Relaxed structures: I4/mmm Ca4Sb2O(001) on F-43m GaN(110)

2 cells of Ca4Sb2O(001) on 3 of GaN(110), with [010] along [001]; the film is strained by +1.9% and −3.9% in the plane and +0.8% along its normal. The learned potential PET-MAD placed the film on the substrate, for up to three pairs of terminations. DFT then relaxed up to 6 Å on each side of the interface, with the rest of the substrate held and the rest of the film rigid, and the same atoms of each slab alone.

The strained slab of I4/mmm Ca4Sb2O(001) alone (24 Ca, 6 O and 12 Sb atoms), relaxed in r2SCAN+rVV10:
42
Lattice="0 4.4965 0 -9.5386 0 0 0 0 34.56" pbc="T T F"
Ca -6.36 1.648 6.521
Ca -1.592 1.649 6.523
Sb -8.746 3.896 6.771
Sb -3.978 3.897 6.77
O -6.36 1.646 9.011
O -1.59 1.647 9.008
Ca -8.742 1.647 9.072
Ca -3.974 1.647 9.072
Ca -6.358 3.895 9.094
Ca -1.59 3.895 9.093
Sb -8.744 3.897 11.384
Sb -3.975 3.897 11.384
Ca -6.36 1.649 11.817
Ca -1.591 1.649 11.817
Ca -8.745 3.897 14.565
Ca -3.976 3.897 14.565
Sb -6.359 1.649 14.999
Sb -1.59 1.649 14.999
Ca -8.744 1.649 17.283
Ca -3.975 1.649 17.283
O -8.744 3.897 17.285
Ca -6.36 3.897 17.287
O -3.975 3.897 17.285
Ca -1.591 3.897 17.287
Sb -6.36 1.649 19.571
Sb -1.591 1.649 19.571
Ca -8.745 3.897 20.005
Ca -3.976 3.897 20.005
Ca -6.36 1.649 22.752
Ca -1.591 1.649 22.752
Sb -8.744 3.897 23.187
Sb -3.975 3.897 23.187
Ca -8.744 1.648 25.489
O -6.36 1.647 25.547
Ca -3.974 1.648 25.489
O -1.591 1.647 25.547
Ca -6.359 3.895 25.469
Ca -1.59 3.895 25.469
Sb -8.748 3.897 27.79
Sb -3.978 3.897 27.79
Ca -6.362 1.648 28.038
Ca -1.592 1.648 28.038
